Relaxed structures from a DFT study of Zn on Ga's site at the Ga core of the 90° Shockley partial in GaP (F-43m)

They can include metastable forms and reference structures, such as a clean host or a free molecule. Learned potentials proposed many of the starting structures, and made any amorphous part.

The defect in the dipole's cell (Ga287P288Zn, net moment 1 μB), relaxed in r2SCAN:
576
Lattice="18.8726 -18.9398 0.0166 21.1277 18.9398 -0.0294 0 0 15.4207" pbc="T T T"
P 19.647 -16.176 0.013
Ga 21.851 -15.375 0.02
P 15.072 -13.018 0.011
P 21.75 -13.012 0.014
Ga 17.303 -12.226 0.014
Ga 23.944 -12.182 0.008
P 10.556 -9.864 0.021
P 17.276 -9.859 0.01
P 23.92 -9.832 0.006
Ga 19.507 -9.072 0.01
P 19.546 -6.707 0.008
P 26.159 -6.703 0.007
Ga 8.278 -5.869 0.02
Ga 15.097 -5.921 0.002
Ga 21.776 -5.911 0.008
Ga 28.379 -5.95 0.025
P 15.223 -3.554 -0.001
P 28.442 -3.586 0.022
P 8.207 -3.5 0.021
P 21.901 -3.546 0.006
Ga 3.67 -2.753 0.018
Ga 17.496 -2.768 0.002
Ga 24.137 -2.749 0.008
P 17.818 -0.413 0.004
Ga 1.069 0.401 0.018
Ga 20.064 0.404 0.001
Ga 13.818 0.629 0.014
P 34.08 2.709 -0.005
P 7.343 2.785 -0.005
P 20.326 2.76 0
Ga 15.981 3.601 -0.007
Ga 22.576 3.564 0.003
Ga 36.304 3.557 -0.015
P 16.047 5.941 0.001
P 22.679 5.925 0.002
P 29.428 5.863 0.026
Ga 18.266 6.714 -0.003
Ga 24.924 6.705 0.008
Ga 31.674 6.681 -0.002
P 11.667 9.06 -0.006
P 18.288 9.067 0
P 24.958 9.074 0.001
Ga 13.88 9.809 0.017
Ga 20.502 9.866 -0.006
Ga 27.196 9.868 0.011
P 13.86 12.147 0.048
P 20.467 12.227 -0.012
P 27.176 12.242 -0.004
Ga 16.053 12.944 -0.016
Ga 22.683 13.022 -0.012
P 22.579 15.383 -0.022
P 3.325 -0.397 0.079
Ga 7.743 0.415 0.068
Ga 29.417 3.472 0.076
Ga 30.669 -2.899 0.197
P 31.283 -0.606 0.675
P 33.332 -0.609 1.618
Zn 10.641 0.631 1.716
P 11.743 -3.455 1.813
P 16.325 -16.173 1.932
Ga 18.542 -15.372 1.941
P 18.429 -13.013 1.938
P 25.04 -12.974 1.922
Ga 13.911 -12.26 1.94
Ga 20.646 -12.222 1.939
P 13.909 -9.872 1.936
P 20.615 -9.861 1.935
P 27.212 -9.839 1.923
Ga 16.153 -9.077 1.94
Ga 22.828 -9.06 1.936
Ga 29.433 -9.121 1.934
P 29.428 -6.79 1.944
P 16.195 -6.702 1.942
P 22.862 -6.703 1.934
P 9.444 -6.643 1.945
Ga 18.444 -5.92 1.936
Ga 25.08 -5.917 1.935
Ga 11.7 -5.841 1.886
P 18.571 -3.552 1.939
P 25.185 -3.558 1.934
Ga 33.764 -2.928 1.91
Ga 14.067 -2.756 1.891
Ga 20.825 -2.75 1.932
P 21.145 -0.396 1.915
P 27.736 -0.442 1.905
Ga 16.766 0.405 1.924
Ga 23.424 0.404 1.885
Ga 37.764 0.408 1.888
P 4.08 2.766 1.929
P 17.007 2.76 1.922
P 23.695 2.76 1.918
P 10.48 2.914 1.883
Ga 32.831 3.43 1.922
Ga 25.983 3.516 1.933
Ga 6.245 3.619 1.905
Ga 19.242 3.556 1.923
P 32.794 5.835 1.916
P 19.348 5.916 1.926
P 26.051 5.894 1.927
P 12.749 5.982 1.925
Ga 14.964 6.713 1.937
Ga 21.575 6.716 1.927
Ga 8.358 6.767 1.886
P 14.979 9.054 1.946
P 21.611 9.08 1.924
P 28.331 9.06 1.938
Ga 17.184 9.843 1.929
Ga 23.84 9.875 1.925
P 17.15 12.195 1.924
P 23.817 12.243 1.919
Ga 19.347 13.002 1.916
Ga 26.048 13.049 1.925
P 19.241 15.36 1.9
Ga 21.433 16.168 1.902
P 21.12 18.53 1.904
Ga 9.435 -9.04 1.954
Ga 31.636 -6.074 2.015
P 4.842 -3.522 1.953
Ga 27.409 -2.797 1.958
Ga 7.078 -2.676 1.985
P 14.487 -0.399 1.955
Ga 4.489 0.414 1.98
P 30.495 2.662 2.041
Ga 12.662 3.651 1.956
Ga 28.309 6.666 1.963
P 31.616 -3.752 2.121
P 6.801 -0.312 2.101
Ga 29.94 0.356 2.328
P 11.282 -0.396 3.673
Ga 34.302 0.376 3.698
P 12.809 -6.647 3.843
Ga 10.734 -2.688 3.812
P 24.421 -0.401 3.84
P 36.608 -0.416 3.752
Ga 1.088 0.404 3.838
Ga 20.045 0.403 3.846
P 34.045 2.728 3.828
P 13.729 2.771 3.839
P 20.33 2.758 3.845
Ga 36.293 3.542 3.822
Ga 22.583 3.554 3.845
Ga 9.442 3.726 3.824
P 22.687 5.922 3.848
P 9.447 6.048 3.824
P 24.972 9.086 3.849
P 20.46 12.217 3.844
P 27.216 12.283 3.85
Ga 22.673 13.013 3.843
P 22.561 15.373 3.832
Ga 18.128 16.169 3.818
P 19.653 -16.176 3.866
Ga 21.856 -15.375 3.874
P 15.066 -13.031 3.862
P 21.746 -13.018 3.867
Ga 17.3 -12.235 3.864
Ga 23.947 -12.218 3.864
P 10.556 -9.876 3.874
P 17.278 -9.869 3.862
P 23.91 -9.865 3.862
Ga 19.508 -9.077 3.861
Ga 26.115 -9.085 3.856
Ga 12.79 -9.041 3.858
P 19.55 -6.713 3.858
P 26.122 -6.747 3.863
Ga 28.337 -6.036 3.87
Ga 15.072 -5.883 3.862
Ga 21.777 -5.911 3.859
Ga 8.332 -5.788 3.881
P 28.362 -3.719 3.877
P 21.901 -3.552 3.855
P 34.846 -3.621 3.864
P 15.16 -3.504 3.863
P 8.35 -3.375 3.89
Ga 3.643 -2.761 3.866
Ga 17.455 -2.751 3.855
Ga 24.133 -2.753 3.862
P 3.324 -0.401 3.86
P 17.766 -0.395 3.881
Ga 13.458 0.416 3.92
Ga 26.666 0.358 3.851
P 27.074 2.713 3.882
P 7.27 2.9 3.864
Ga 15.941 3.551 3.859
P 29.424 5.847 3.913
P 16.037 5.907 3.86
Ga 18.253 6.696 3.855
Ga 24.933 6.71 3.851
Ga 31.674 6.665 3.854
Ga 11.662 6.757 3.853
P 11.664 9.089 3.856
P 18.283 9.053 3.853
Ga 13.885 9.81 3.883
Ga 20.494 9.856 3.851
Ga 27.214 9.893 3.858
P 13.87 12.141 3.916
Ga 16.049 12.964 3.856
Ga 30.518 -2.902 4.034
Ga 29.399 3.451 3.973
Ga 7.736 0.598 4.138
P 30.072 -0.641 4.454
Ga 9.931 0.587 5.266
P 27.818 -0.516 5.681
P 33.482 -0.465 5.697
Ga 37.736 0.396 5.696
P 10.504 2.845 5.704
P 21.132 18.541 5.733
P 16.301 -16.182 5.782
Ga 18.526 -15.384 5.791
P 18.419 -13.023 5.793
P 25.032 -12.97 5.809
Ga 13.941 -12.228 5.79
Ga 20.638 -12.23 5.794
P 13.923 -9.853 5.781
P 20.607 -9.868 5.791
P 27.213 -9.832 5.789
Ga 16.163 -9.068 5.785
Ga 22.82 -9.067 5.787
Ga 29.432 -9.1 5.802
Ga 9.435 -9.045 5.802
P 29.43 -6.766 5.809
P 16.202 -6.699 5.776
P 22.851 -6.712 5.789
P 9.445 -6.649 5.804
Ga 18.447 -5.918 5.78
Ga 25.066 -5.929 5.79
Ga 11.703 -5.844 5.795
P 4.802 -3.558 5.79
P 18.571 -3.555 5.771
P 25.158 -3.581 5.795
P 11.756 -3.457 5.805
Ga 20.82 -2.753 5.776
Ga 27.363 -2.803 5.777
Ga 33.742 -2.83 5.782
Ga 7.016 -2.703 5.796
Ga 14.068 -2.691 5.822
P 21.12 -0.399 5.767
Ga 4.293 0.4 5.831
Ga 16.667 0.402 5.828
Ga 23.362 0.412 5.766
P 4.057 2.768 5.795
P 17.016 2.753 5.781
P 23.671 2.765 5.78
Ga 19.246 3.547 5.775
Ga 25.946 3.545 5.785
Ga 32.905 3.523 5.797
Ga 6.228 3.623 5.807
Ga 12.702 3.598 5.771
P 12.745 5.946 5.767
P 19.352 5.91 5.779
P 26.036 5.914 5.787
P 32.837 5.895 5.779
Ga 14.958 6.701 5.791
Ga 21.578 6.706 5.777
Ga 28.293 6.686 5.815
Ga 8.354 6.77 5.763
P 14.979 9.046 5.806
P 21.609 9.069 5.776
P 28.326 9.071 5.792
Ga 17.185 9.833 5.78
Ga 23.836 9.859 5.776
P 17.157 12.183 5.775
P 23.803 12.224 5.769
Ga 19.348 13.009 5.768
Ga 26.029 13.022 5.771
P 19.24 15.371 5.752
Ga 21.435 16.177 5.758
Ga 31.638 -6.032 5.857
P 31.613 -3.698 5.925
P 6.48 -0.385 5.875
P 14.379 -0.334 5.929
P 30.674 2.675 5.91
Ga 31.312 0.372 6.135
P 9.768 -0.381 7.434
Ga 10.396 -2.677 7.633
Ga 26.723 0.367 7.585
Ga 34.561 0.372 7.58
Ga 9.479 3.645 7.645
P 19.637 -16.178 7.724
Ga 21.837 -15.375 7.731
P 15.071 -13.02 7.721
P 21.744 -13.012 7.725
Ga 17.303 -12.228 7.722
Ga 23.936 -12.18 7.721
P 10.554 -9.872 7.732
P 17.275 -9.862 7.716
P 23.917 -9.831 7.718
Ga 12.797 -9.069 7.714
Ga 19.504 -9.074 7.717
Ga 26.129 -9.046 7.712
P 12.841 -6.691 7.697
P 19.54 -6.71 7.713
P 26.156 -6.698 7.718
Ga 8.262 -5.885 7.731
Ga 15.097 -5.913 7.708
Ga 21.767 -5.913 7.714
Ga 28.375 -5.944 7.731
P 21.882 -3.551 7.71
P 28.434 -3.585 7.727
P 34.844 -3.647 7.696
P 8.173 -3.523 7.733
P 15.224 -3.55 7.698
Ga 3.658 -2.756 7.729
Ga 17.493 -2.763 7.705
Ga 24.109 -2.745 7.707
P 17.83 -0.413 7.693
P 24.432 -0.398 7.685
P 36.767 -0.422 7.668
Ga 1.057 0.398 7.729
Ga 20.059 0.404 7.69
P 27.073 2.722 7.699
P 34.079 2.71 7.709
P 7.325 2.78 7.709
P 20.331 2.759 7.705
P 13.809 2.889 7.703
Ga 16 3.613 7.707
Ga 22.576 3.56 7.707
Ga 36.304 3.557 7.697
P 29.421 5.843 7.737
P 22.68 5.922 7.709
P 9.453 5.985 7.672
P 16.072 5.952 7.714
Ga 11.663 6.728 7.691
Ga 18.279 6.724 7.708
Ga 24.922 6.703 7.715
Ga 31.666 6.67 7.707
P 11.665 9.062 7.7
P 18.297 9.075 7.71
P 24.953 9.07 7.71
Ga 13.876 9.82 7.733
Ga 20.507 9.869 7.703
Ga 27.191 9.858 7.72
P 20.467 12.228 7.697
P 27.164 12.229 7.706
Ga 16.051 12.947 7.699
Ga 22.681 13.02 7.698
P 22.572 15.38 7.688
Ga 18.133 16.149 7.688
P 3.304 -0.401 7.79
Ga 7.569 0.395 7.79
Ga 29.388 3.442 7.783
P 13.854 12.162 7.77
Ga 30.655 -2.888 7.908
Ga 13.37 0.591 7.922
P 31.25 -0.595 8.408
Ga 11.157 0.598 9.017
P 33.317 -0.6 9.332
P 11.772 -3.437 9.506
P 10.546 2.842 9.549
P 16.326 -16.173 9.645
P 18.427 -13.014 9.65
P 25.035 -12.976 9.633
Ga 13.908 -12.267 9.65
P 13.908 -9.88 9.646
P 20.61 -9.862 9.645
P 27.212 -9.843 9.63
Ga 16.152 -9.083 9.646
Ga 22.823 -9.061 9.647
Ga 29.434 -9.126 9.639
P 29.429 -6.796 9.645
P 16.196 -6.71 9.644
P 22.853 -6.704 9.642
Ga 18.441 -5.924 9.643
Ga 25.07 -5.919 9.641
Ga 11.708 -5.828 9.589
P 18.567 -3.559 9.643
P 25.159 -3.562 9.635
Ga 33.749 -2.918 9.628
Ga 20.814 -2.752 9.639
Ga 27.377 -2.806 9.645
Ga 14.118 -2.709 9.602
P 14.643 -0.392 9.642
P 21.107 -0.396 9.629
P 27.657 -0.446 9.577
Ga 16.836 0.397 9.639
Ga 23.353 0.412 9.603
Ga 37.78 0.41 9.61
P 4.066 2.764 9.639
P 17.042 2.759 9.63
P 23.68 2.764 9.635
Ga 32.827 3.422 9.633
Ga 25.967 3.528 9.637
Ga 6.231 3.616 9.61
Ga 19.258 3.558 9.636
Ga 12.706 3.685 9.598
P 32.787 5.829 9.627
P 19.36 5.918 9.635
P 26.044 5.902 9.643
P 12.76 6.008 9.634
Ga 14.977 6.723 9.638
Ga 21.581 6.718 9.637
Ga 8.355 6.761 9.59
P 21.614 9.081 9.634
P 28.333 9.059 9.647
Ga 17.19 9.847 9.638
Ga 23.84 9.874 9.636
P 17.154 12.198 9.635
P 23.813 12.24 9.629
Ga 19.352 13.003 9.627
Ga 26.042 13.043 9.636
P 19.246 15.361 9.614
Ga 21.437 16.169 9.617
P 21.134 18.531 9.63
Ga 18.541 -15.372 9.654
Ga 20.643 -12.223 9.651
Ga 9.437 -9.038 9.662
P 9.45 -6.639 9.651
Ga 31.627 -6.049 9.739
P 4.828 -3.531 9.663
Ga 7.058 -2.688 9.698
Ga 4.445 0.409 9.706
Ga 28.306 6.664 9.669
P 14.986 9.062 9.655
P 6.727 -0.333 9.837
P 30.478 2.644 9.762
P 31.586 -3.714 9.859
Ga 29.829 0.352 10.037
P 11.329 -0.348 11.234
Ga 34.308 0.381 11.397
P 12.814 -6.647 11.545
Ga 10.758 -2.649 11.483
P 24.376 -0.4 11.549
P 36.61 -0.415 11.464
Ga 13.531 0.407 11.52
Ga 26.594 0.379 11.475
P 34.05 2.731 11.537
P 13.744 2.774 11.511
Ga 36.298 3.545 11.533
Ga 15.953 3.553 11.545
Ga 9.457 3.684 11.479
P 9.456 6.017 11.509
P 22.566 15.373 11.546
Ga 18.13 16.169 11.529
P 19.654 -16.176 11.581
Ga 21.857 -15.376 11.588
P 15.067 -13.03 11.573
P 21.744 -13.019 11.579
Ga 17.3 -12.234 11.575
Ga 23.945 -12.221 11.574
P 10.556 -9.874 11.584
P 17.276 -9.869 11.572
P 23.905 -9.869 11.571
Ga 19.506 -9.078 11.573
Ga 26.11 -9.095 11.561
Ga 12.79 -9.041 11.565
P 26.113 -6.758 11.568
P 19.546 -6.714 11.569
Ga 28.335 -6.079 11.572
Ga 15.081 -5.899 11.567
Ga 21.771 -5.913 11.569
Ga 8.341 -5.778 11.584
P 28.322 -3.762 11.56
P 21.889 -3.552 11.566
P 34.846 -3.62 11.571
P 15.185 -3.528 11.563
P 8.366 -3.362 11.589
Ga 3.648 -2.762 11.583
Ga 17.475 -2.759 11.57
Ga 24.117 -2.757 11.562
P 3.335 -0.401 11.609
P 17.844 -0.408 11.589
Ga 1.098 0.404 11.57
Ga 20.083 0.407 11.581
P 27.063 2.715 11.589
P 20.338 2.764 11.567
P 7.275 2.886 11.556
Ga 22.584 3.566 11.563
P 16.045 5.908 11.563
P 22.69 5.931 11.564
P 29.421 5.851 11.623
Ga 18.259 6.698 11.56
Ga 24.934 6.719 11.566
Ga 31.673 6.667 11.563
Ga 11.661 6.76 11.554
P 11.662 9.09 11.566
P 18.287 9.053 11.561
P 24.974 9.094 11.562
Ga 13.884 9.808 11.588
Ga 20.498 9.857 11.561
Ga 27.218 9.899 11.567
P 13.871 12.141 11.623
P 20.464 12.217 11.555
P 27.223 12.29 11.558
Ga 16.051 12.964 11.566
Ga 22.677 13.013 11.555
Ga 29.394 3.458 11.684
Ga 30.443 -2.921 11.79
Ga 7.742 0.583 11.819
P 29.872 -0.614 12.324
Ga 9.977 0.613 12.863
P 27.811 -0.598 13.239
P 33.441 -0.466 13.37
Ga 37.737 0.399 13.407
P 10.492 2.863 13.396
Ga 12.679 3.605 13.403
P 16.304 -16.18 13.493
Ga 18.53 -15.383 13.505
P 18.42 -13.021 13.505
P 25.039 -12.973 13.514
Ga 13.944 -12.223 13.501
Ga 20.638 -12.23 13.507
P 20.605 -9.869 13.503
P 13.924 -9.849 13.491
P 27.215 -9.841 13.489
Ga 16.166 -9.069 13.498
Ga 22.818 -9.072 13.498
Ga 29.433 -9.108 13.514
Ga 9.438 -9.038 13.511
P 29.43 -6.774 13.521
P 16.206 -6.702 13.49
P 22.846 -6.716 13.498
P 9.45 -6.641 13.51
Ga 18.451 -5.921 13.497
Ga 25.062 -5.949 13.498
Ga 11.707 -5.838 13.491
P 18.58 -3.557 13.492
P 25.135 -3.597 13.499
P 4.821 -3.55 13.501
P 11.761 -3.445 13.489
Ga 27.349 -2.905 13.478
Ga 14.083 -2.761 13.515
Ga 20.83 -2.752 13.497
Ga 33.736 -2.832 13.482
Ga 7.043 -2.701 13.505
P 14.48 -0.402 13.501
P 21.143 -0.398 13.507
Ga 16.77 0.407 13.5
Ga 23.382 0.418 13.498
P 4.075 2.77 13.505
P 17.01 2.761 13.487
P 23.674 2.771 13.498
Ga 25.945 3.549 13.494
Ga 32.917 3.533 13.505
Ga 6.249 3.62 13.507
Ga 19.248 3.555 13.491
P 12.744 5.949 13.47
P 19.351 5.915 13.491
P 26.039 5.918 13.499
P 32.84 5.903 13.488
Ga 14.958 6.699 13.485
Ga 21.578 6.712 13.491
Ga 28.294 6.696 13.526
Ga 8.362 6.76 13.451
P 14.98 9.041 13.509
P 21.611 9.074 13.489
P 28.328 9.08 13.502
Ga 17.187 9.83 13.487
Ga 23.84 9.866 13.489
P 17.159 12.18 13.483
P 23.811 12.23 13.482
Ga 19.351 13.007 13.478
Ga 26.039 13.029 13.482
P 19.244 15.37 13.46
Ga 21.438 16.177 13.469
P 21.131 18.54 13.451
Ga 31.638 -6.044 13.562
P 31.609 -3.706 13.632
P 6.563 -0.378 13.62
Ga 4.352 0.407 13.564
P 30.683 2.695 13.619
Ga 31.297 0.395 13.891
P 10.075 -0.312 15.113
Ga 10.435 -2.646 15.338
Ga 26.86 0.383 15.336
Ga 34.54 0.365 15.267
Ga 12.799 -9.062 15.423
Ga 26.134 -9.054 15.418
P 12.836 -6.682 15.405
P 34.846 -3.649 15.392
P 24.545 -0.402 15.36
P 36.749 -0.424 15.364
P 27.109 2.734 15.394
P 13.722 2.911 15.403
Ga 9.478 3.678 15.352
P 9.451 6.007 15.375
Ga 11.665 6.726 15.402
Ga 18.133 16.149 15.39
